Relaxed point defects in La2Se3O9 (Pnma)

Each is one defect in a periodic cell, named by the atoms that it adds and removes. Nearby atoms may have rearranged, and its site needn't be the most stable one. Unless it was free, the lattice is the bulk crystal's, which may come from another functional.

Se in place of one O atom (La16O71Se25, charge +5, atomic moments summing to 0.7 μB), loosely relaxed in r2SCAN:
112
Lattice="-8.4763 0 7.1 -8.4763 0 -7.1 0 -14.3273 0" pbc="T T T"
O -9.134 -6.545 -6.028
O -9.136 -0.625 -6.027
La -6.878 -13.544 -5.738
La -6.873 -7.956 -5.735
O -8.956 -12.067 -5.574
O -8.958 -9.424 -5.568
Se -8.878 -5.294 -4.835
Se -8.88 -1.875 -4.834
O -11.053 -10.751 -4.562
O -7.39 -5.897 -4.314
O -7.391 -1.274 -4.316
O -10.029 -5.835 -3.687
O -10.032 -1.333 -3.686
O -7.101 -13.022 -3.351
O -7.095 -8.474 -3.35
O -5.617 -3.579 -3.069
Se -3.923 -3.581 -2.951
Se -12.368 -3.587 -2.889
O -9.751 -12.941 -2.752
O -9.746 -8.551 -2.754
O -12.13 -13.747 -2.46
O -3.649 -13.745 -2.481
O -12.13 -7.762 -2.463
O -3.643 -7.738 -2.481
La -5.931 -6.208 -2.282
La -5.933 -0.953 -2.286
Se -8.152 -12.503 -2.145
Se -8.148 -8.989 -2.143
O -3.785 -4.926 -1.894
O -3.783 -2.234 -1.897
O -12.243 -4.942 -1.848
O -12.242 -2.236 -1.842
O -7.955 -4.921 -1.692
O -7.958 -2.238 -1.691
Se -11.509 -12.424 -1.618
Se -11.49 -9.072 -1.615
La -1.753 -6.112 -1.29
La -1.748 -1.045 -1.29
Se -3.891 -12.571 -1.241
Se -3.888 -8.915 -1.244
O -7.997 -13.807 -1.058
O -7.993 -7.681 -1.061
La -10.133 -6.04 -1.147
La -10.137 -1.122 -1.149
Se -14.297 -10.74 -1.001
O -5.349 -13.224 -0.686
O -13.351 -12.127 -0.741
O -13.321 -9.383 -0.715
O -5.346 -8.261 -0.689
Se -7.987 -3.58 -0.636
O -1.292 -3.585 -0.456
O -9.694 -3.582 -0.383
O -10.876 -13.063 -0.228
O -2.656 -13.085 -0.159
O -10.862 -8.418 -0.23
O -2.654 -8.404 -0.16
O -14.211 -6.168 0.111
O -14.212 -1.007 0.111
O -5.96 -5.774 0.205
O -5.962 -1.389 0.203
O -7.265 -10.723 0.556
O -3.265 -5.825 0.693
O -3.265 -1.339 0.688
O -11.633 -5.971 0.759
O -11.633 -1.193 0.76
Se -8.94 -10.738 0.854
Se -1.35 -10.745 1.006
O -9.105 -6.585 1.12
O -9.108 -0.574 1.119
Se -13.146 -5.416 1.237
Se -13.144 -1.749 1.241
La -6.887 -13.443 1.282
La -6.884 -8.051 1.281
Se -4.762 -5.286 1.295
Se -4.761 -1.881 1.29
O -4.687 -12.107 1.761
O -4.682 -9.389 1.753
O -13.431 -12.107 1.948
O -9 -12.109 1.877
O -9.013 -9.379 1.893
O -13.41 -9.369 1.967
La -2.64 -13.764 2.197
La -2.641 -7.732 2.198
Se -8.89 -5.323 2.292
Se -8.897 -1.835 2.292
La -11.056 -13.448 2.361
La -11.055 -8.026 2.362
O -13.338 -6.568 2.51
O -4.882 -6.594 2.455
O -13.34 -0.589 2.508
O -4.883 -0.578 2.455
Se -4.395 -10.746 2.68
O -7.472 -6.014 2.917
O -7.477 -1.147 2.916
O -11.468 -10.761 2.959
Se -13.171 -10.747 2.961
O -10.172 -5.691 3.351
O -10.174 -1.456 3.354
O -6.779 -12.922 3.724
O -6.778 -8.574 3.719
O -5.584 -3.584 4.035
O -9.419 -13.434 4.286
O -9.406 -8.024 4.291
Se -8.078 -12.539 4.776
Se -8.084 -8.957 4.763
La -5.963 -6.225 4.751
La -5.964 -0.952 4.753
O -7.956 -4.959 5.461
O -7.958 -2.218 5.454
O -7.571 -13.549 6.085
O -7.551 -7.985 6.091
Se -8.071 -3.585 6.475

Se in place of one O atom (La16O71Se25, charge -1, atomic moments summing to 0.6 μB), loosely relaxed in r2SCAN:
112
Lattice="-8.4763 0 7.1 -8.4763 0 -7.1 0 -14.3273 0" pbc="T T T"
O -9.099 -6.567 -6.048
O -9.097 -0.599 -6.048
O -8.942 -12.116 -5.454
O -8.945 -9.378 -5.455
La -11.011 -13.374 -4.823
La -11.015 -8.119 -4.826
Se -8.906 -5.372 -4.814
Se -8.897 -1.792 -4.814
O -7.517 -6.064 -4.147
O -7.51 -1.095 -4.15
O -11.435 -10.742 -3.885
O -10.201 -5.802 -3.785
O -10.194 -1.364 -3.786
O -6.759 -12.944 -3.309
O -6.762 -8.544 -3.308
O -5.597 -3.583 -3.043
O -9.437 -13.224 -2.928
O -9.441 -8.266 -2.929
Se -12.337 -3.582 -2.909
Se -3.896 -3.582 -2.897
O -3.639 -13.771 -2.499
O -12.072 -13.702 -2.524
O -12.076 -7.788 -2.523
O -3.642 -7.718 -2.5
Se -8.043 -12.538 -2.263
Se -8.046 -8.952 -2.263
La -5.937 -6.24 -2.267
La -5.933 -0.917 -2.267
O -12.218 -4.939 -1.871
O -3.764 -4.936 -1.858
O -12.22 -2.225 -1.872
O -3.765 -2.226 -1.859
O -8.021 -4.939 -1.676
O -8.008 -2.223 -1.684
Se -3.833 -12.554 -1.288
Se -3.837 -8.936 -1.289
La -10.176 -6.276 -1.284
La -1.679 -6.242 -1.303
La -10.173 -0.896 -1.286
La -1.677 -0.923 -1.303
Se -12.351 -12.586 -1.226
Se -12.36 -8.904 -1.226
O -7.84 -13.756 -1.049
O -7.843 -7.734 -1.05
O -5.22 -13.237 -0.604
O -5.223 -8.251 -0.604
Se -8.135 -3.578 -0.642
O -13.584 -13.528 -0.545
O -13.587 -7.957 -0.543
O -9.827 -3.566 -0.47
O -1.35 -3.578 -0.477
O -2.528 -12.978 -0.269
O -2.531 -8.516 -0.271
O -10.988 -12.926 -0.246
Se -15.123 -10.741 -0.204
O -10.993 -8.57 -0.247
O -5.941 -5.767 0.235
O -5.936 -1.395 0.238
O -14.43 -5.648 0.255
O -14.429 -1.512 0.255
O -7.124 -10.746 0.517
O -3.262 -6.094 0.623
O -11.719 -6.045 0.63
O -11.718 -1.119 0.629
O -3.258 -1.072 0.624
Se -8.823 -10.748 0.671
Se -0.914 -10.748 0.657
O -9.111 -6.598 1.064
O -9.108 -0.571 1.063
La -15.293 -13.428 1.256
La -6.782 -13.422 1.311
La -15.296 -8.062 1.258
La -6.786 -8.07 1.309
Se -4.642 -5.377 1.28
Se -13.111 -5.334 1.294
Se -13.11 -1.829 1.292
Se -4.638 -1.788 1.282
O -8.952 -12.105 1.707
O -8.954 -9.39 1.707
O -13.141 -12.124 1.897
O -4.704 -12.097 1.882
O -13.144 -9.367 1.899
O -4.709 -9.395 1.881
Se -8.886 -5.35 2.246
Se -8.883 -1.816 2.249
La -11.031 -13.445 2.262
La -11.033 -8.049 2.263
O -13.35 -6.561 2.49
O -4.881 -6.582 2.497
O -13.346 -0.603 2.49
O -4.876 -0.582 2.499
Se -13.039 -10.746 2.913
Se -4.641 -10.745 2.941
O -7.5 -6.042 2.926
O -7.496 -1.122 2.925
O -11.346 -10.743 3.11
O -10.189 -5.677 3.298
O -10.187 -1.487 3.298
O -6.776 -12.956 3.8
O -6.779 -8.534 3.8
O -5.556 -3.585 4.018
O -9.464 -13.383 4.123
O -9.465 -8.108 4.122
Se -8.115 -12.559 4.802
Se -8.117 -8.931 4.803
La -5.936 -6.225 4.849
La -5.933 -0.936 4.847
O -7.989 -4.929 5.436
O -7.987 -2.235 5.436
O -7.875 -13.776 6.017
O -7.878 -7.714 6.018
Se -8.128 -3.581 6.485

Se in place of one O atom (La16O71Se25, charge -3, atomic moments summing to 0.7 μB), loosely relaxed in r2SCAN:
112
Lattice="-8.4763 0 7.1 -8.4763 0 -7.1 0 -14.3273 0" pbc="T T T"
O -9.12 -6.537 -6.05
O -9.118 -0.629 -6.053
O -8.918 -12.137 -5.504
O -8.921 -9.354 -5.499
La -10.956 -13.281 -4.844
La -10.958 -8.207 -4.841
Se -8.936 -5.367 -4.797
Se -8.939 -1.799 -4.799
O -7.559 -6.065 -4.119
O -7.558 -1.107 -4.122
O -11.496 -10.743 -3.783
O -10.232 -5.818 -3.778
O -10.233 -1.34 -3.78
O -6.744 -13.011 -3.266
O -6.745 -8.487 -3.262
O -9.42 -13.203 -2.916
O -9.422 -8.28 -2.916
Se -12.308 -3.58 -2.848
O -5.642 -3.584 -2.825
Se -3.929 -3.583 -2.824
O -12.018 -13.709 -2.576
O -12.02 -7.776 -2.572
O -3.634 -13.863 -2.463
O -3.634 -7.631 -2.461
Se -8.014 -12.537 -2.251
La -5.937 -6.2 -2.263
La -5.937 -0.968 -2.268
Se -8.02 -8.954 -2.249
O -12.227 -4.933 -1.801
O -3.727 -4.92 -1.785
O -12.224 -2.228 -1.8
O -3.727 -2.247 -1.785
O -8.059 -4.94 -1.66
O -8.067 -2.227 -1.66
Se -12.366 -12.565 -1.307
Se -3.848 -12.567 -1.349
Se -12.366 -8.921 -1.302
Se -3.85 -8.923 -1.343
La -10.181 -6.335 -1.276
La -1.678 -6.272 -1.292
La -1.679 -0.89 -1.292
La -10.18 -0.822 -1.28
O -7.865 -13.741 -1.011
O -7.866 -7.752 -1.008
O -13.608 -13.54 -0.698
O -13.607 -7.947 -0.691
O -5.239 -13.194 -0.624
O -5.24 -8.29 -0.619
Se -8.176 -3.584 -0.619
O -9.863 -3.592 -0.422
O -1.336 -3.583 -0.444
O -11.009 -12.868 -0.298
O -2.559 -12.946 -0.29
O -11.01 -8.618 -0.294
O -2.56 -8.543 -0.285
Se -14.85 -10.745 -0.067
O -5.932 -5.768 0.247
O -5.93 -1.392 0.244
O -14.419 -5.687 0.289
O -14.418 -1.473 0.282
O -7.123 -10.744 0.457
O -11.732 -6.166 0.641
O -3.263 -6.141 0.631
O -11.73 -0.994 0.638
O -3.263 -1.019 0.629
Se -8.819 -10.745 0.67
Se -1.081 -10.745 0.678
O -9.087 -0.594 1.049
O -9.087 -6.571 1.052
Se -13.042 -5.25 1.217
Se -13.04 -1.916 1.207
La -15.257 -13.479 1.265
La -6.775 -13.417 1.308
La -6.777 -8.07 1.311
La -15.255 -8.012 1.269
Se -4.622 -5.391 1.287
Se -4.621 -1.771 1.284
O -8.893 -12.105 1.706
O -8.893 -9.388 1.71
O -4.714 -12.093 1.905
O -4.716 -9.395 1.906
O -13.171 -12.708 1.951
O -13.17 -8.789 1.956
Se -13.18 -10.747 2.116
La -11.055 -13.359 2.257
La -11.054 -8.132 2.26
Se -8.881 -5.36 2.264
Se -8.881 -1.804 2.262
O -4.888 -6.57 2.513
O -4.888 -0.592 2.51
O -11.431 -10.747 2.56
O -13.301 -1.052 2.65
O -13.302 -6.126 2.653
O -7.494 -6.062 2.932
O -7.493 -1.102 2.928
Se -4.687 -10.744 2.97
O -10.155 -5.726 3.329
O -10.155 -1.436 3.327
O -6.802 -12.943 3.795
O -6.801 -8.546 3.799
O -5.52 -3.578 4.016
O -9.498 -13.212 4.222
O -9.497 -8.276 4.223
La -5.932 -6.234 4.845
La -5.932 -0.93 4.84
Se -8.076 -12.519 4.875
Se -8.077 -8.97 4.878
O -7.988 -4.923 5.433
O -7.989 -2.241 5.432
O -7.855 -13.81 6.011
O -7.855 -7.68 6.015
Se -8.121 -3.581 6.489

Se in place of one La atom (La15O72Se25, charge +1), loosely relaxed in r2SCAN:
112
Lattice="-8.4763 0 7.1 -8.4763 0 -7.1 0 -14.3273 0" pbc="T T T"
Se -8.326 -10.842 -6.213
O -9.105 -6.589 -6.104
O -9.251 -0.461 -5.882
O -8.892 -9.458 -5.413
Se -6.322 -13.212 -5.028
O -7.406 -11.531 -4.853
La -11.026 -8.142 -4.933
Se -8.955 -5.347 -4.889
La -11.231 -13.556 -4.748
Se -8.866 -1.645 -4.705
O -7.542 -5.99 -4.214
O -11.406 -10.888 -4.069
O -7.472 -0.953 -4.048
O -10.239 -5.803 -3.867
O -10.126 -1.285 -3.586
O -6.755 -8.481 -3.421
O -6.385 -13.064 -3.267
O -9.322 -12.922 -3.243
O -9.446 -8.244 -3.031
O -5.586 -3.6 -3.033
Se -12.368 -3.593 -2.916
Se -3.879 -3.629 -2.923
O -12.086 -7.83 -2.613
O -3.643 -7.809 -2.6
O -12.086 -13.756 -2.392
O -3.53 -13.808 -2.388
Se -8.046 -8.95 -2.401
Se -8.035 -12.482 -2.337
La -5.953 -6.245 -2.324
La -5.918 -1.062 -2.125
O -12.202 -4.973 -1.919
O -3.75 -4.994 -1.914
O -3.743 -2.281 -1.87
O -12.276 -2.263 -1.84
O -8.054 -4.94 -1.695
O -7.999 -2.234 -1.626
La -10.18 -6.306 -1.375
La -1.679 -6.309 -1.377
Se -3.836 -8.994 -1.35
Se -12.371 -8.942 -1.326
O -7.97 -13.721 -1.196
Se -3.84 -12.628 -1.172
Se -12.454 -12.619 -1.13
O -7.848 -7.779 -1.143
La -10.274 -1.043 -1.128
La -1.69 -1.027 -1.097
O -5.199 -8.268 -0.667
O -13.653 -8.06 -0.664
O -5.265 -13.365 -0.596
Se -8.144 -3.616 -0.615
O -13.82 -13.408 -0.529
O -1.354 -3.654 -0.468
O -9.838 -3.549 -0.443
O -11.037 -8.567 -0.318
O -2.503 -8.616 -0.348
O -11.161 -13.052 -0.087
O -2.605 -13.056 -0.071
O -15.533 -10.187 0.018
O -14.4 -5.64 0.149
O -5.936 -5.79 0.16
O -14.393 -1.715 0.244
O -6.007 -1.478 0.306
O -7.161 -10.694 0.357
Se -8.855 -10.727 0.515
O -3.257 -6.181 0.528
O -11.709 -6.048 0.553
O -11.759 -1.322 0.829
O -3.327 -1.305 0.756
O -9.11 -6.607 0.983
La -15.315 -7.895 1.146
O -9.135 -0.57 1.122
La -6.785 -8.116 1.217
Se -4.618 -5.426 1.189
Se -13.087 -5.299 1.184
La -6.832 -13.428 1.348
Se -4.772 -1.883 1.416
Se -13.248 -1.796 1.435
O -8.958 -12.108 1.524
O -9.021 -9.408 1.585
O -4.812 -12.135 1.835
O -13.275 -9.368 1.764
O -4.691 -9.442 1.8
O -13.368 -12.148 1.898
La -11.023 -8.002 2.169
Se -8.877 -5.383 2.189
La -10.926 -13.318 2.4
O -4.871 -6.624 2.408
O -13.355 -6.493 2.411
Se -8.94 -1.769 2.366
O -13.452 -0.25 2.445
O -4.932 -0.574 2.552
Se -4.622 -10.777 2.872
Se -13.218 -10.573 2.916
O -7.509 -6.115 2.855
O -7.457 -1.18 2.9
O -11.558 -10.771 3.013
O -10.183 -5.761 3.229
O -10.081 -1.134 3.474
O -6.788 -8.61 3.701
O -6.838 -12.914 3.757
O -9.479 -8.26 4.038
O -5.586 -3.649 4.021
O -9.52 -12.581 4.169
Se -8.102 -8.968 4.738
La -5.931 -6.232 4.733
Se -8.026 -12.515 4.942
La -6.03 -0.937 4.941
O -8.024 -4.985 5.363
O -8.014 -2.309 5.459
O -8.066 -14.024 5.754
O -7.877 -7.688 5.891
Se -8.129 -3.684 6.467

Se in place of one La atom (La15O72Se25, charge +2, atomic moments summing to 0.9 μB), loosely relaxed in r2SCAN:
112
Lattice="-8.4763 0 7.1 -8.4763 0 -7.1 0 -14.3273 0" pbc="T T T"
Se -8.878 -10.843 -6.435
O -9.049 -6.493 -6.065
O -9.185 -0.479 -6.041
O -8.82 -9.34 -5.675
O -9.313 -11.881 -5.237
La -11.053 -8.055 -4.86
Se -8.969 -1.703 -4.897
La -11.188 -13.398 -4.789
Se -8.864 -5.333 -4.795
O -7.368 -1.628 -4.471
O -7.465 -6.058 -4.17
O -11.694 -10.963 -3.797
O -10.153 -5.814 -3.787
O -9.97 -1.142 -3.645
O -7.288 -13.479 -3.493
O -6.742 -8.546 -3.367
O -5.526 -3.647 -3.092
O -9.435 -8.355 -3.022
Se -12.251 -3.628 -2.921
Se -3.832 -3.614 -2.916
O -9.839 -13.004 -2.667
O -3.651 -13.828 -2.478
O -12.067 -7.767 -2.491
O -3.577 -7.738 -2.49
O -12.32 -13.708 -2.405
La -5.94 -1.018 -2.417
Se -8.191 -12.66 -2.332
Se -8.028 -8.997 -2.331
La -5.868 -6.256 -2.27
O -12.146 -4.958 -1.866
O -3.693 -4.963 -1.871
O -3.764 -2.271 -1.851
O -12.196 -2.247 -1.895
O -7.948 -4.97 -1.713
O -7.974 -2.245 -1.701
Se -11.937 -12.424 -1.388
Se -3.912 -12.578 -1.304
Se -12.305 -8.962 -1.262
Se -3.818 -8.973 -1.297
La -10.109 -6.31 -1.289
La -1.633 -6.236 -1.3
La -1.785 -1.024 -1.181
O -7.856 -7.787 -1.105
La -10.172 -1.078 -1.101
O -8.075 -13.756 -1.005
O -5.472 -13.091 -0.9
O -13.787 -12.086 -0.883
Se -8.038 -3.619 -0.675
O -5.211 -8.272 -0.636
O -13.69 -8.242 -0.6
O -9.733 -3.621 -0.469
O -1.285 -3.591 -0.476
O -11.006 -8.556 -0.227
O -2.526 -8.619 -0.234
O -11.226 -13.197 -0.093
O -2.821 -13.17 -0.128
O -13.895 -0.545 -0.075
O -5.822 -1.275 0.094
O -5.911 -5.799 0.233
O -14.317 -5.669 0.214
Se -14.745 -12.632 0.456
O -7.231 -10.801 0.548
O -11.647 -6.052 0.62
O -3.224 -6.148 0.591
O -15.489 -10.989 0.734
Se -8.921 -10.809 0.756
O -11.574 -1.462 0.845
O -3.181 -1.47 0.81
O -9.046 -6.63 1.052
Se -13.251 -1.619 1.099
La -6.839 -13.468 1.151
O -9.108 -0.601 1.171
La -6.796 -8.115 1.261
La -15.222 -7.879 1.283
Se -4.6 -5.411 1.253
Se -13.017 -5.297 1.262
Se -4.75 -1.879 1.273
O -13.248 -12.105 1.601
O -4.827 -12.122 1.696
O -9.031 -9.424 1.745
O -9.012 -12.146 1.834
O -4.693 -9.417 1.834
O -13.145 -9.381 1.88
La -11.001 -7.994 2.269
Se -8.797 -5.404 2.255
Se -8.963 -1.943 2.275
La -11.03 -13.57 2.409
O -4.908 -0.571 2.422
O -4.812 -6.624 2.474
O -13.288 -6.519 2.472
O -13.261 -0.679 2.526
Se -13.217 -10.79 2.811
Se -4.841 -10.813 2.815
O -7.414 -1.552 2.802
O -7.446 -6.156 2.934
O -11.588 -11.043 3.149
O -10.102 -5.767 3.299
O -10.06 -1.415 3.472
O -6.887 -13.225 3.699
O -6.757 -8.587 3.786
O -5.468 -3.638 3.967
O -9.45 -8.298 4.217
O -9.471 -13.296 4.436
Se -8.052 -12.413 4.63
La -5.932 -1.061 4.658
La -5.861 -6.236 4.814
Se -8.021 -8.905 4.885
O -7.91 -4.831 5.356
O -7.895 -2.106 5.639
O -7.786 -7.596 6.002
O -7.68 -13.129 6.207
Se -8.061 -3.587 6.509
